Relaxed structures: Os(0001) on Mo2N(001) (anti-anatase structure)

The metal film is strained to fit the substrate, and the learned potential PET-MAD placed it. DFT then relaxed the substrate's upper half and the film's two nearest planes, with the rest of the film rigid.

The substrate's slab alone (60 Mo and 30 N atoms), relaxed in r2SCAN+rVV10:
90
Lattice="4.2477 8.4955 0 -8.4955 4.2477 0 0 0 30.1559" pbc="T T F"
N -0.001 2.123 5.5
N -4.248 6.371 5.5
N -0.001 6.371 5.5
N -4.248 10.618 5.5
N -0.001 10.618 5.5
Mo -8.483 4.249 5.77
Mo -4.236 4.249 5.77
Mo 0.012 4.249 5.77
Mo -4.236 8.496 5.77
Mo 0.012 8.496 5.77
Mo -2.124 2.125 5.861
Mo -6.372 6.373 5.861
Mo -2.124 6.373 5.861
Mo 2.123 6.373 5.861
Mo -2.124 10.621 5.861
Mo -6.368 4.246 7.546
Mo -2.121 4.246 7.546
Mo -6.368 8.494 7.546
Mo -2.121 8.494 7.546
Mo 2.127 8.494 7.546
Mo -0.007 2.123 7.66
Mo -4.254 6.371 7.66
Mo -0.007 6.371 7.66
Mo -4.254 10.619 7.66
Mo -0.007 10.619 7.66
N -0.001 -0.001 7.765
N -4.248 4.247 7.765
N -0.001 4.247 7.765
N -4.248 8.495 7.765
N -0.001 8.495 7.765
Mo -2.124 2.124 9.612
Mo -6.372 6.372 9.612
Mo -2.124 6.372 9.612
Mo 2.124 6.372 9.612
Mo -2.124 10.619 9.612
N -6.372 4.248 9.722
N -2.124 4.248 9.722
N 2.124 4.248 9.722
N -2.124 8.495 9.722
N 2.124 8.495 9.722
Mo 0 0 9.832
Mo -4.248 4.248 9.832
Mo 0 4.248 9.832
Mo -4.248 8.495 9.832
Mo 0 8.495 9.832
Mo -4.249 2.125 11.476
Mo -0.002 2.126 11.476
Mo -4.249 6.373 11.475
Mo -0.002 6.373 11.476
Mo -4.25 10.621 11.476
N -2.124 2.12 11.72
N -6.372 6.368 11.719
N -2.124 6.368 11.72
N 2.123 6.367 11.72
N -2.124 10.616 11.72
Mo -6.374 4.245 11.781
Mo -2.126 4.245 11.781
Mo 2.121 4.245 11.781
Mo -2.126 8.492 11.781
Mo 2.122 8.493 11.781
N -0.008 2.122 13.58
N -4.255 6.369 13.579
N -0.008 6.369 13.58
N -4.255 10.617 13.58
N -0.007 10.617 13.58
Mo -4.251 4.245 13.72
Mo -0.002 4.246 13.72
Mo -4.25 8.493 13.72
Mo -0.003 8.493 13.72
Mo 4.245 8.493 13.719
Mo -2.128 2.122 13.859
Mo -6.376 6.369 13.853
Mo -2.129 6.368 13.858
Mo 2.12 6.371 13.856
Mo -2.129 10.615 13.855
Mo 2.119 4.25 15.514
Mo -6.377 4.252 15.514
Mo -2.129 4.251 15.513
Mo -2.129 8.499 15.514
Mo 2.119 8.499 15.513
Mo 0.015 2.124 15.594
Mo -4.255 6.367 15.594
Mo 0.01 6.371 15.594
Mo -4.243 10.618 15.594
Mo -0.004 10.615 15.594
N -4.254 4.242 15.88
N -0.008 4.246 15.88
N -4.254 8.491 15.878
N -0.007 8.492 15.88
N 4.24 8.494 15.878

The strained film alone (60 Os atoms), relaxed in r2SCAN+rVV10:
60
Lattice="4.2477 8.4955 0 -8.4955 4.2477 0 0 0 30.1559" pbc="T T F"
Os -0.049 2.266 18.131
Os -2.598 2.832 18.131
Os -5.146 3.398 18.131
Os -7.695 3.965 18.131
Os 1.65 4.248 18.131
Os -0.899 4.814 18.131
Os -3.447 5.381 18.131
Os -5.996 5.947 18.131
Os 0.8 6.797 18.131
Os -1.748 7.363 18.131
Os -4.297 7.929 18.131
Os 2.5 8.779 18.131
Os -0.049 9.345 18.131
Os -2.598 9.912 18.131
Os -5.146 10.478 18.131
Os -0.323 0.758 20.27
Os -1.172 3.307 20.27
Os -3.721 3.874 20.27
Os -6.27 4.44 20.27
Os 0.527 5.289 20.27
Os -2.022 5.856 20.27
Os -4.571 6.422 20.27
Os -7.119 6.989 20.27
Os 2.226 7.272 20.27
Os -0.323 7.838 20.27
Os -2.871 8.404 20.27
Os -5.42 8.971 20.27
Os 1.376 9.82 20.27
Os -1.172 10.387 20.27
Os -3.721 10.953 20.27
Os -0.052 2.265 22.461
Os -2.601 2.831 22.461
Os -5.15 3.398 22.461
Os -7.698 3.964 22.461
Os 1.647 4.247 22.461
Os -0.902 4.814 22.461
Os -3.451 5.38 22.461
Os -5.999 5.946 22.461
Os 0.797 6.796 22.461
Os -1.751 7.362 22.461
Os -4.3 7.929 22.461
Os 2.496 8.778 22.461
Os -0.052 9.345 22.461
Os -2.601 9.911 22.461
Os -5.15 10.477 22.461
Os -0.336 0.755 24.617
Os 1.364 2.737 24.617
Os -1.185 3.303 24.617
Os -3.734 3.87 24.617
Os -6.282 4.436 24.617
Os 0.514 5.286 24.617
Os -2.035 5.852 24.617
Os -4.583 6.418 24.617
Os 2.213 7.268 24.617
Os -0.336 7.834 24.617
Os -2.884 8.401 24.617
Os -5.433 8.967 24.617
Os 1.364 9.817 24.617
Os -1.185 10.383 24.617
Os -3.734 10.949 24.617
